Relaxed point defects in TiV2O7 (Pa-3)

Each is one defect in a periodic cell, named by the atoms that it adds and removes. Nearby atoms may have rearranged, and its site needn't be the most stable one. Unless it was free, the lattice is the bulk crystal's, which may come from another functional.

V in place of one O atom (O55Ti8V17, charge +5, atomic moments summing to 1.9 μB), loosely relaxed in r2SCAN:
80
Lattice="8.5662 8.5662 0 8.5662 0 -8.5662 0 8.5662 -8.5662" pbc="T T T"
O 9.422 7.894 -15.588
O 11.563 12.338 -15.368
V 12.751 11.758 -14.381
V 9.655 7.447 -13.956
O 12.436 10.19 -13.977
O 9.141 5.853 -13.704
O 8.717 8.483 -12.891
O 12.591 12.691 -12.75
O 6.103 9.351 -12.411
O 15.378 13.422 -12.377
O 13.492 15.412 -12.438
O 8.282 11.197 -12.297
V 7.719 9.589 -11.963
V 13.815 13.852 -11.995
O 11.755 9.137 -11.374
O 9.742 13.157 -11.292
O 9.274 4.898 -11.167
O 3.695 9.085 -11.113
V 11.547 12.697 -10.943
O 13.166 13.607 -10.362
O 7.875 9.251 -10.311
O 12.107 11.327 -9.777
V 11.774 9.565 -9.75
V 9.406 5.34 -9.55
V 9.319 13.752 -9.606
O 8.999 15.364 -9.557
V 3.281 9.575 -9.529
O 8.963 6.945 -9.402
O 1.628 9.336 -9.247
O 3.741 11.194 -9.215
O 11.058 5.194 -9.09
O 10.245 9.378 -9.065
O 10.929 13.459 -9.077
O 12.94 8.63 -8.859
O 8.049 12.863 -8.748
O 8.386 4.285 -8.591
Ti 8.52 8.622 -8.585
Ti 17.106 8.575 -8.572
Ti 12.579 4.406 -8.519
Ti 4.249 4.293 -8.375
O 4.143 8.559 -8.356
O 5.807 3.289 -8.162
O 6.812 7.791 -8.145
O 15.463 7.698 -8.025
O 7.744 10.271 -7.801
O 8.03 1.662 -7.67
O 4.837 5.876 -7.732
O 13.297 5.959 -7.686
V 13.815 7.609 -7.659
V 7.428 3.229 -7.577
V 5.284 7.547 -7.511
V 7.318 11.84 -7.468
O 5.509 11.979 -7.078
O 3.362 3.709 -6.888
O 9.273 8.043 -6.889
O 13.553 8.237 -6.131
O 7.533 3.864 -5.984
O 8.014 12.229 -6.036
O 5.296 7.901 -5.852
V 9.577 7.533 -5.294
V 3.356 3.378 -5.193
O 9.333 5.809 -5.121
O 3.907 1.82 -5.001
O 2.743 7.612 -4.991
O 11.147 7.942 -4.822
O 1.786 3.441 -4.614
Ti 8.333 4.405 -4.377
Ti 4.346 0.105 -4.314
O 4.409 4.466 -4.266
Ti 4.303 8.483 -4.318
Ti 0.087 4.21 -4.233
O 8.425 8.358 -4.249
O 5.841 9.469 -3.693
O 7.022 5.242 -3.461
O 8.077 11.088 -3.531
V 7.499 9.511 -3.271
O 4.836 6.978 -3.221
V 5.315 5.373 -3.086
O 7.663 9.113 -1.634
O 5.069 4.779 -1.52

V in place of one O atom (O55Ti8V17, charge +7), loosely relaxed in r2SCAN:
80
Lattice="8.5662 8.5662 0 8.5662 0 -8.5662 0 8.5662 -8.5662" pbc="T T T"
O 11.686 12.42 -15.496
O 9.229 8.174 -15.383
V 9.527 7.568 -13.812
O 9.277 5.913 -13.691
V 12.028 12.038 -13.736
O 12.29 10.448 -13.447
O 10.406 12.588 -13.43
O 11.098 7.946 -13.337
O 13.16 13.106 -13.028
Ti 12.83 8.552 -12.783
Ti 4.387 8.661 -12.771
Ti 8.475 12.643 -12.804
O 8.399 8.367 -12.638
O 5.987 9.737 -12.544
O 7.155 5.163 -12.081
O 8.376 11.12 -11.933
O 5.158 7.119 -11.823
V 7.494 9.58 -11.848
V 14.08 14.025 -11.749
O 9.321 14.15 -11.724
O 9.675 4.78 -11.188
O 3.522 9.324 -11.195
O 12.124 9.045 -11.077
O 13.655 13.367 -10.259
O 7.284 9.276 -10.178
V 9.462 13.937 -9.811
V 9.522 5.484 -9.702
O 8.801 6.97 -9.692
V 3.222 9.729 -9.567
V 11.759 9.555 -9.489
O 11.044 13.663 -9.394
O 12.192 11.19 -9.33
O 9.057 15.436 -9.277
O 10.087 9.23 -9.129
O 1.646 9.34 -9.086
O 8.437 12.779 -8.994
Ti 8.292 8.717 -8.763
Ti 4.468 12.841 -8.672
O 4.4 8.843 -8.599
Ti 12.688 12.938 -8.605
O 10.855 5.432 -8.467
Ti 17.073 8.568 -8.52
O 8.723 4.403 -8.437
O 12.726 8.603 -8.381
O 7.767 1.755 -7.997
O 15.392 7.815 -7.981
O 5.883 11.908 -8.007
O 4.643 6.106 -7.9
O 5.901 3.724 -7.847
O 13.362 5.897 -7.779
O 6.978 7.751 -7.845
O 8.098 10.278 -7.67
V 7.587 11.889 -7.656
V 7.478 3.327 -7.642
V 5.243 7.669 -7.584
V 13.795 7.533 -7.484
O 3.367 3.791 -6.967
V 10.053 4.693 -6.946
O 8.415 3.737 -6.141
O 9.663 6.15 -6.108
O 7.813 12.511 -6.119
O 4.922 8.113 -5.993
O 13.58 7.846 -5.83
V 3.206 3.138 -5.4
O 12.19 10.051 -5.278
O 1.623 3.332 -4.896
V 9.729 6.914 -4.403
O 4.22 4.104 -4.297
O 11.255 7.424 -4.254
O 8.677 8.218 -4.286
Ti 8.617 12.823 -4.349
O 6.878 4.9 -4.046
O 6.021 9.254 -3.815
O 4.781 6.769 -3.638
O 8.051 11.108 -3.629
V 5.24 5.181 -3.426
V 7.622 9.488 -3.356
O 5.123 4.822 -1.755
O 7.82 9.047 -1.755
O 3.424 2.868 -0.792

V in place of one O atom (O55Ti8V17, charge +2, atomic moments summing to 2.7 μB), loosely relaxed in r2SCAN:
80
Lattice="8.5662 8.5662 0 8.5662 0 -8.5662 0 8.5662 -8.5662" pbc="T T T"
O 9.507 7.946 -15.544
O 12.046 12.657 -15.277
V 9.731 7.445 -13.936
O 9.205 5.846 -13.747
O 12.616 10.331 -13.7
V 12.108 11.947 -13.725
O 8.797 8.468 -12.851
O 10.643 12.108 -12.82
O 13.249 15.263 -12.515
O 6.094 9.132 -12.42
O 15.43 13.432 -12.375
O 8.103 11.125 -12.205
O 14.449 9.465 -12.116
V 13.783 13.719 -12.113
V 7.682 9.481 -11.932
O 11.779 9.059 -11.343
O 9.383 4.825 -11.217
O 3.682 9.067 -11.114
O 9.441 13.307 -11.054
V 11.346 12.743 -11.043
O 13.205 13.351 -10.498
O 7.844 9.135 -10.297
O 16.237 9.267 -10.069
V 11.779 9.599 -9.752
O 11.949 11.333 -9.801
V 9.534 5.289 -9.597
V 3.31 9.593 -9.529
O 8.951 15.57 -9.486
O 9.08 6.898 -9.428
V 9.402 13.969 -9.448
O 3.705 11.203 -9.258
O 1.66 9.403 -9.188
O 11.086 13.722 -9.161
O 11.133 5.1 -9.088
O 10.29 9.269 -9.012
O 13.078 8.847 -8.854
O 8.476 4.276 -8.597
Ti 8.575 8.555 -8.562
Ti 8.584 0.101 -8.499
Ti 4.279 4.291 -8.51
Ti 12.787 4.37 -8.47
O 8.397 12.948 -8.467
O 4.215 8.59 -8.37
O 5.878 3.354 -8.168
O 6.841 7.69 -8.167
O 13.399 6.111 -7.979
O 15.526 7.843 -7.866
O 5.828 12.048 -7.876
O 4.813 5.874 -7.759
O 7.928 10.188 -7.821
V 13.853 7.727 -7.696
O 8.103 1.73 -7.558
V 7.494 3.297 -7.548
V 5.312 7.53 -7.519
V 7.459 11.79 -7.515
O 11.953 12.16 -7.048
O 9.207 7.969 -6.836
O 13.433 8.187 -6.137
O 7.674 3.894 -5.96
O 5.344 7.953 -5.874
O 7.774 12.158 -5.912
V 3.347 3.326 -5.332
V 9.51 7.528 -5.224
O 3.928 1.792 -4.989
O 9.355 5.83 -5.041
O 2.817 7.643 -5.006
O 1.762 3.421 -4.811
O 11.062 8.003 -4.781
O 4.36 4.499 -4.476
Ti 4.299 0.018 -4.313
Ti 8.486 4.307 -4.28
Ti 4.362 8.572 -4.318
Ti 8.613 12.772 -4.287
O 8.373 8.305 -4.121
O 7.021 5.159 -3.613
O 8.174 11.066 -3.495
V 5.317 5.346 -3.25
O 4.904 6.978 -3.311
V 7.532 9.538 -3.167
O 5.022 4.735 -1.728

V in place of one O atom (O55Ti8V17, charge +4, atomic moments summing to 2.8 μB), loosely relaxed in r2SCAN:
80
Lattice="8.5662 8.5662 0 8.5662 0 -8.5662 0 8.5662 -8.5662" pbc="T T T"
O 11.55 12.336 -15.395
V 12.745 11.753 -14.41
V 9.667 7.447 -13.968
O 12.406 10.181 -13.972
O 9.127 5.865 -13.716
O 8.735 8.499 -12.912
O 12.58 12.698 -12.784
O 6.107 9.347 -12.419
O 15.369 13.41 -12.38
O 13.496 15.408 -12.431
O 8.275 11.196 -12.289
V 7.721 9.585 -11.972
V 13.802 13.834 -12.011
O 11.745 9.134 -11.37
O 9.73 13.149 -11.305
O 9.247 4.919 -11.171
O 3.706 9.061 -11.097
V 11.546 12.665 -10.953
O 13.188 13.568 -10.374
O 7.874 9.221 -10.327
O 12.13 11.3 -9.763
V 11.767 9.558 -9.74
V 9.415 5.336 -9.554
V 9.308 13.755 -9.625
V 3.279 9.575 -9.525
O 9.01 15.381 -9.549
O 8.986 6.945 -9.372
O 1.62 9.354 -9.253
O 3.742 11.193 -9.238
O 11.083 5.175 -9.126
O 10.235 9.389 -9.055
O 10.937 13.436 -9.099
O 12.932 8.618 -8.85
O 8.057 12.865 -8.739
O 8.415 4.261 -8.588
Ti 8.51 8.628 -8.582
Ti 17.105 8.569 -8.579
Ti 12.603 4.404 -8.526
Ti 4.226 4.303 -8.382
O 4.138 8.587 -8.324
O 5.811 3.325 -8.151
O 6.801 7.763 -8.148
O 15.462 7.684 -8.018
O 7.722 10.247 -7.824
O 8.006 1.648 -7.672
O 4.796 5.892 -7.729
O 13.281 5.971 -7.671
V 7.43 3.23 -7.574
V 13.814 7.608 -7.648
V 5.277 7.551 -7.501
V 7.321 11.832 -7.468
O 5.5 11.981 -7.096
O 0.872 7.9 -7.032
O 3.367 3.7 -6.88
O 9.263 8.052 -6.87
O 13.555 8.246 -6.12
O 7.554 3.864 -5.979
O 8.012 12.209 -6.016
O 5.312 7.901 -5.839
V 9.568 7.536 -5.282
V 3.372 3.388 -5.185
O 9.341 5.811 -5.132
O 3.901 1.819 -4.97
O 2.756 7.594 -4.994
O 11.14 7.95 -4.807
O 1.806 3.479 -4.593
Ti 8.346 4.412 -4.365
Ti 4.342 0.101 -4.311
Ti 0.086 4.205 -4.253
O 4.424 4.486 -4.263
Ti 4.298 8.508 -4.324
O 8.401 8.344 -4.235
O 5.831 9.507 -3.698
O 7.038 5.267 -3.474
O 8.104 11.076 -3.514
V 7.488 9.517 -3.265
O 4.852 7.005 -3.212
V 5.33 5.398 -3.084
O 7.636 9.112 -1.628
O 5.097 4.789 -1.517

V in place of one O atom (O55Ti8V17, charge +6, atomic moments summing to 0.9 μB), loosely relaxed in r2SCAN:
80
Lattice="8.5662 8.5662 0 8.5662 0 -8.5662 0 8.5662 -8.5662" pbc="T T T"
O 9.406 7.881 -15.602
O 11.549 12.35 -15.339
V 12.732 11.811 -14.329
V 9.703 7.434 -13.981
O 12.396 10.27 -13.84
O 9.208 5.837 -13.702
O 8.776 8.458 -12.892
O 12.548 12.807 -12.698
O 6.137 9.365 -12.421
O 15.362 13.451 -12.406
O 8.364 11.171 -12.348
O 13.514 15.461 -12.318
O 14.33 9.479 -12.13
V 7.765 9.581 -11.984
V 13.836 13.891 -11.939
O 11.642 8.737 -11.342
O 9.805 13.153 -11.311
O 9.233 4.903 -11.154
O 3.688 9.151 -11.133
V 11.575 12.671 -10.894
O 7.945 9.278 -10.324
O 11.987 11.154 -10.286
O 13.173 13.57 -10.289
V 11.747 9.375 -9.813
V 9.313 13.725 -9.626
O 9.036 15.327 -9.557
V 9.387 5.339 -9.537
V 3.253 9.608 -9.545
O 8.944 6.942 -9.374
O 1.609 9.349 -9.252
O 3.72 11.217 -9.201
O 11.039 5.206 -9.08
O 10.984 13.388 -9.145
O 10.288 9.333 -9.02
O 12.967 8.597 -8.861
O 8.055 12.855 -8.771
Ti 8.516 0.036 -8.553
O 8.364 4.272 -8.584
Ti 8.501 8.625 -8.577
Ti 12.557 4.414 -8.516
O 4.106 8.592 -8.356
Ti 4.284 4.497 -8.26
O 5.741 3.358 -8.176
O 6.779 7.839 -8.227
O 15.475 7.661 -8.032
O 7.738 10.285 -7.795
O 7.955 1.662 -7.669
O 13.308 5.935 -7.659
V 7.374 3.242 -7.582
V 13.833 7.578 -7.639
O 4.858 5.979 -7.514
V 5.295 7.684 -7.484
V 7.302 11.849 -7.456
O 5.504 11.966 -7.019
O 3.307 3.78 -6.891
O 9.236 8.061 -6.874
O 13.582 8.185 -6.102
O 8.038 12.253 -6.052
O 7.502 3.868 -5.996
O 5.417 8.146 -5.868
V 9.56 7.556 -5.276
V 3.346 3.356 -5.21
O 3.918 1.797 -5.103
O 9.323 5.827 -5.119
O 2.824 7.605 -5.135
O 11.135 7.958 -4.808
O 1.797 3.4 -4.562
Ti 8.366 4.384 -4.407
Ti 4.36 0.132 -4.314
O 4.447 4.375 -4.272
Ti 4.316 8.47 -4.33
Ti 0.111 4.199 -4.234
O 8.373 8.371 -4.246
O 8.019 11.1 -3.554
O 7.068 5.148 -3.414
O 4.924 6.915 -3.368
V 7.455 9.519 -3.259
V 5.348 5.312 -3.109
O 7.68 9.117 -1.633
O 5.036 4.813 -1.52

Si in place of one V atom (O56SiTi8V15, charge -1), relaxed in r2SCAN:
80
Lattice="8.5662 8.5662 0 8.5662 0 -8.5662 0 8.5662 -8.5662" pbc="T T T"
Ti 12.798 12.815 -17.017
O 9.451 8.008 -15.502
O 12.064 12.235 -15.425
V 9.601 7.532 -13.882
Si 11.821 11.824 -13.873
O 9.095 5.923 -13.718
O 12.235 10.274 -13.63
O 10.271 12.068 -13.463
O 11.21 7.672 -13.399
O 8.577 8.543 -12.856
Ti 12.812 8.68 -12.896
Ti 8.677 12.801 -12.882
O 12.777 12.78 -12.919
Ti 12.847 17.127 -12.852
Ti 17.125 12.847 -12.85
O 5.935 9.412 -12.29
O 15.432 13.642 -12.331
O 13.367 15.434 -12.062
O 8.069 11.17 -12.009
V 13.794 13.795 -11.904
V 7.56 9.571 -11.837
O 9.409 4.844 -11.196
O 3.413 9.095 -11.209
O 11.986 9.082 -11.178
O 9.477 13.4 -11.207
O 13.641 13.372 -10.266
O 7.711 9.111 -10.214
V 9.569 5.296 -9.571
V 3.249 9.605 -9.602
V 11.831 9.574 -9.574
V 9.597 13.884 -9.598
O 3.732 11.213 -9.461
O 9.124 15.505 -9.451
O 9.113 6.92 -9.418
O 12.287 11.196 -9.418
O 11.167 5.123 -9.06
O 10.208 9.422 -9.111
O 1.629 9.452 -9.128
O 11.204 13.729 -9.09
Ti 8.565 0.001 -8.566
O 8.538 4.278 -8.556
O 4.275 8.578 -8.593
Ti 8.565 8.567 -8.565
O 12.857 8.554 -8.553
O 8.578 12.859 -8.58
Ti 12.845 12.851 -8.571
O 5.921 3.415 -8.037
O 6.917 7.712 -8.019
O 15.504 7.678 -8.007
O 5.951 11.989 -8.047
O 8.004 1.631 -7.684
O 4.84 5.937 -7.72
O 13.398 5.924 -7.655
O 8.017 10.211 -7.716
V 5.293 7.563 -7.563
V 7.556 11.834 -7.56
V 7.529 3.251 -7.53
V 13.882 7.535 -7.535
O 3.447 3.737 -6.912
O 9.416 8.024 -6.921
O 5.119 8.075 -5.966
O 7.671 3.733 -5.921
O 13.726 8.046 -5.929
O 7.713 12.288 -5.937
V 3.283 3.287 -5.28
V 9.569 7.559 -5.299
O 3.735 1.656 -5.114
O 9.081 5.955 -5.144
O 1.652 3.45 -4.83
O 11.192 7.718 -4.846
O 4.293 4.296 -4.272
O 8.55 8.581 -4.273
O 6.956 5.084 -3.668
O 5.923 9.478 -3.734
O 4.901 6.958 -3.488
O 8.043 11.206 -3.402
V 5.337 5.339 -3.228
V 7.531 9.599 -3.248
O 5.08 4.902 -1.612
O 7.677 9.123 -1.627

Si in place of one V atom (O56SiTi8V15, charge +1), loosely relaxed in r2SCAN:
80
Lattice="8.5662 8.5662 0 8.5662 0 -8.5662 0 8.5662 -8.5662" pbc="T T T"
O 9.338 7.979 -15.497
O 11.939 12.184 -15.418
O 12.432 10.86 -14.696
V 9.576 7.612 -13.868
Si 11.776 12.063 -13.758
O 9.206 5.981 -13.586
O 11.199 7.95 -13.446
O 10.29 11.925 -13.272
O 8.523 8.621 -12.877
Ti 8.604 4.31 -12.798
Ti 8.67 12.776 -12.837
O 12.785 12.873 -12.84
O 5.895 9.444 -12.301
O 15.482 13.691 -12.284
O 13.42 15.489 -11.991
O 7.981 11.228 -11.908
V 7.512 9.599 -11.808
V 13.867 13.872 -11.812
O 12.01 9.309 -11.328
O 3.396 9.127 -11.216
O 9.44 13.418 -11.187
O 9.425 4.802 -11.12
O 7.683 9.06 -10.211
O 13.7 13.414 -10.195
V 3.225 9.547 -9.589
V 11.827 9.615 -9.644
V 9.587 13.893 -9.575
V 9.604 5.262 -9.504
O 3.762 11.146 -9.373
O 12.27 11.218 -9.361
O 9.091 15.506 -9.449
O 9.156 6.889 -9.343
O 10.21 9.403 -9.201
O 1.597 9.426 -9.135
O 11.208 13.756 -9.088
O 11.226 5.035 -9.028
O 12.823 8.523 -8.677
O 4.222 8.474 -8.6
Ti 8.575 8.56 -8.557
Ti 17.078 8.567 -8.6
Ti 4.372 12.789 -8.616
O 8.538 12.879 -8.575
Ti 4.271 4.313 -8.527
O 8.545 4.275 -8.501
O 15.429 7.68 -8.056
O 6.898 7.772 -7.969
O 5.895 3.437 -7.947
O 5.926 11.97 -7.893
O 7.958 1.622 -7.72
O 13.354 5.89 -7.722
O 8.083 10.239 -7.711
O 4.872 5.935 -7.644
V 13.817 7.521 -7.588
V 7.518 3.241 -7.5
V 5.278 7.57 -7.52
V 7.585 11.842 -7.513
O 3.374 3.776 -6.892
O 9.425 8.019 -6.897
O 13.644 8.002 -5.971
O 7.732 3.655 -5.872
O 5.061 8.092 -5.905
O 7.822 12.335 -5.914
V 3.275 3.245 -5.293
V 9.563 7.516 -5.285
O 3.704 1.617 -5.19
O 9.15 5.869 -5.161
O 11.173 7.692 -4.795
O 1.697 3.446 -4.732
O 4.399 4.205 -4.284
O 8.498 8.513 -4.276
Ti 12.838 8.56 -4.297
Ti 4.351 8.365 -4.155
O 5.863 9.491 -3.819
O 6.964 5.17 -3.742
O 8.012 11.189 -3.444
V 5.383 5.204 -3.252
O 4.798 6.848 -3.297
V 7.493 9.592 -3.295
O 7.621 9.115 -1.676
O 5.276 4.694 -1.635

Si in place of one V atom (O56SiTi8V15, charge +2, atomic moments summing to 0.8 μB), loosely relaxed in r2SCAN:
80
Lattice="8.5662 8.5662 0 8.5662 0 -8.5662 0 8.5662 -8.5662" pbc="T T T"
O 9.336 7.972 -15.499
O 11.962 12.205 -15.406
O 12.377 10.865 -14.761
V 9.574 7.618 -13.866
Si 11.758 12.05 -13.741
O 9.21 5.99 -13.576
O 11.199 7.981 -13.451
O 10.277 11.89 -13.272
O 8.519 8.628 -12.881
Ti 8.61 4.307 -12.797
Ti 8.659 12.768 -12.835
O 12.806 12.797 -12.827
O 5.885 9.421 -12.289
O 15.482 13.672 -12.278
O 13.404 15.458 -12.026
O 7.956 11.229 -11.902
V 7.505 9.595 -11.808
V 13.865 13.848 -11.815
O 12.009 9.327 -11.336
O 3.381 9.115 -11.217
O 9.445 13.416 -11.197
O 9.417 4.803 -11.116
O 7.682 9.06 -10.209
O 13.697 13.423 -10.19
V 3.217 9.551 -9.594
V 11.829 9.615 -9.645
V 9.587 13.889 -9.581
V 9.613 5.259 -9.501
O 9.088 15.504 -9.452
O 3.752 11.154 -9.376
O 9.154 6.884 -9.336
O 12.277 11.211 -9.347
O 10.207 9.4 -9.207
O 1.591 9.427 -9.132
O 11.205 13.748 -9.088
O 11.243 5.042 -9.045
O 12.82 8.506 -8.694
Ti 4.394 12.798 -8.658
O 4.221 8.486 -8.61
Ti 8.573 8.556 -8.558
Ti 17.073 8.562 -8.602
O 8.538 12.872 -8.586
Ti 4.273 4.32 -8.524
O 8.575 4.261 -8.489
O 15.427 7.673 -8.052
O 5.907 3.461 -7.951
O 6.893 7.773 -7.964
O 5.924 11.97 -7.895
O 7.943 1.612 -7.725
O 13.356 5.879 -7.712
O 8.08 10.237 -7.709
O 4.854 5.949 -7.633
V 13.809 7.516 -7.594
V 7.525 3.24 -7.501
V 5.268 7.581 -7.525
V 7.588 11.843 -7.518
O 3.386 3.762 -6.893
O 9.419 8.008 -6.902
O 13.629 8.009 -5.984
O 7.732 3.639 -5.868
O 5.049 8.129 -5.914
O 7.827 12.336 -5.919
V 3.284 3.241 -5.29
V 9.557 7.499 -5.289
O 3.696 1.609 -5.179
O 9.165 5.848 -5.178
O 11.166 7.688 -4.802
O 1.705 3.462 -4.734
O 4.422 4.194 -4.291
O 8.481 8.481 -4.278
Ti 12.828 8.548 -4.295
Ti 4.353 8.368 -4.155
O 6.978 5.189 -3.76
O 5.858 9.5 -3.818
O 8.034 11.17 -3.458
V 5.398 5.208 -3.271
O 4.8 6.845 -3.315
V 7.498 9.582 -3.303
O 7.62 9.117 -1.679
O 5.305 4.704 -1.648

One interstitial Si atom (O56SiTi8V16, charge +2), loosely relaxed in r2SCAN:
81
Lattice="8.5662 8.5662 0 8.5662 0 -8.5662 0 8.5662 -8.5662" pbc="T T T"
Si 9.996 10.006 -15.701
O 11.978 12.337 -15.559
O 9.524 8.346 -15.383
V 11.709 11.708 -13.989
O 9.017 5.999 -13.837
V 9.578 7.569 -13.766
O 12.319 10.133 -13.724
O 10.145 11.981 -13.356
O 11.174 7.606 -13.288
O 12.751 12.731 -12.959
Ti 17.106 12.89 -12.896
Ti 12.809 17.103 -12.815
O 8.58 8.544 -12.716
O 15.406 13.633 -12.372
O 5.878 9.348 -12.211
O 13.322 15.397 -12.079
O 7.919 11.212 -12.04
V 13.771 13.766 -11.931
V 7.494 9.597 -11.761
O 9.368 4.94 -11.274
O 11.976 9.121 -11.221
O 9.448 13.402 -11.188
O 3.316 9.012 -11.128
O 13.633 13.33 -10.297
O 7.665 9.201 -10.134
V 9.606 5.383 -9.655
V 3.375 9.57 -9.558
V 11.82 9.585 -9.605
V 9.608 13.827 -9.574
O 9.203 7.005 -9.471
O 3.849 11.168 -9.518
O 12.33 11.18 -9.439
O 9.198 15.515 -9.403
O 11.22 5.108 -9.22
O 10.204 9.489 -9.123
O 11.2 13.641 -9.079
O 1.751 9.52 -8.793
O 8.55 4.414 -8.585
O 12.843 8.535 -8.591
O 4.424 8.573 -8.582
O 8.552 12.845 -8.594
Ti 12.882 12.812 -8.593
Ti 8.603 8.605 -8.534
O 6.002 3.312 -8.118
O 5.915 11.977 -8.014
O 7.006 7.657 -7.937
O 15.516 7.725 -7.935
O 4.928 5.871 -7.773
O 13.396 5.948 -7.68
O 8.335 1.745 -7.623
V 7.577 3.375 -7.575
O 8.014 10.203 -7.649
V 7.532 11.82 -7.552
V 5.383 7.488 -7.532
V 13.823 7.561 -7.527
O 3.552 3.676 -6.909
O 9.489 8.021 -6.932
O 7.631 3.852 -5.978
O 7.69 12.323 -5.955
O 5.113 7.921 -5.917
O 13.637 8.065 -5.939
V 3.283 3.285 -5.279
V 9.577 7.54 -5.314
O 9.113 5.922 -5.158
O 3.675 1.656 -5.012
O 1.651 3.543 -4.897
O 11.172 7.7 -4.804
O 4.299 4.311 -4.251
Ti 8.549 4.307 -4.269
Ti 4.306 8.548 -4.264
O 8.529 8.559 -4.294
O 6.948 5.193 -3.702
O 5.942 9.469 -3.741
O 8.062 11.207 -3.482
O 4.872 6.955 -3.363
V 7.555 9.619 -3.308
V 5.326 5.328 -3.236
O 5.207 4.872 -1.612
O 7.723 9.195 -1.62
Ti 8.424 8.43 -0.141
Ti 4.301 4.302 -0.015

Si in place of one Ti atom (O56SiTi7V16), relaxed in r2SCAN:
80
Lattice="8.5662 8.5662 0 8.5662 0 -8.5662 0 8.5662 -8.5662" pbc="T T T"
O 9.291 8.073 -15.59
O 12.026 12.384 -15.438
V 9.554 7.574 -13.984
V 11.87 11.869 -13.832
O 9.13 5.944 -13.746
O 12.382 10.262 -13.672
O 11.174 7.81 -13.527
O 10.264 12.027 -13.317
O 8.539 8.575 -12.932
O 12.891 12.887 -12.813
O 5.922 9.45 -12.298
O 15.522 13.738 -12.272
O 8.037 11.207 -11.976
O 13.429 15.519 -11.967
V 7.557 9.584 -11.862
V 13.904 13.902 -11.798
O 9.453 4.838 -11.215
O 3.394 9.13 -11.19
O 11.976 9.094 -11.208
O 9.321 13.524 -11.176
O 7.764 9.082 -10.258
O 13.738 13.429 -10.182
V 9.587 5.276 -9.58
V 3.154 9.555 -9.562
V 11.86 9.576 -9.586
V 9.559 13.979 -9.556
O 12.299 11.212 -9.453
O 9.084 6.88 -9.373
O 3.608 11.176 -9.325
O 9.066 15.587 -9.291
O 11.21 5.163 -9.099
O 1.546 9.294 -9.067
O 10.255 9.373 -9.087
O 11.188 13.738 -9.133
O 8.579 4.207 -8.596
O 4.202 8.539 -8.558
Ti 8.566 8.567 -8.569
O 12.929 8.592 -8.578
Ti 12.85 12.849 -8.569
O 8.556 12.929 -8.542
O 6.877 7.761 -8.053
O 15.588 7.84 -8.073
O 5.947 3.394 -8.005
O 5.925 11.971 -8.038
O 8.069 1.546 -7.847
O 13.526 5.957 -7.812
O 8.051 10.255 -7.766
O 4.836 5.92 -7.685
V 7.576 3.154 -7.583
V 5.274 7.556 -7.551
V 13.981 7.578 -7.576
V 7.548 11.858 -7.558
O 3.396 3.704 -6.956
O 9.371 8.05 -6.882
O 7.813 3.608 -5.963
O 5.159 8.037 -5.929
O 13.741 8.003 -5.948
O 7.681 12.295 -5.922
V 3.229 3.229 -5.339
V 9.578 7.548 -5.279
O 3.705 1.613 -5.171
O 9.098 5.925 -5.163
O 1.612 3.395 -4.865
O 11.213 7.682 -4.841
Ti 4.284 0 -4.285
O 4.243 4.244 -4.325
Ti 0.001 4.284 -4.285
Ti 8.567 4.283 -4.286
Ti 4.284 8.566 -4.285
O 8.596 8.558 -4.209
O 6.871 5.106 -3.821
O 5.961 9.323 -3.613
O 4.751 6.87 -3.466
O 8.004 11.188 -3.394
V 5.265 5.263 -3.306
V 7.581 9.559 -3.157
O 5.108 4.749 -1.7
O 7.842 9.059 -1.55
Ti 4.284 4.284 -0.003
Si 8.568 8.566 -0.006
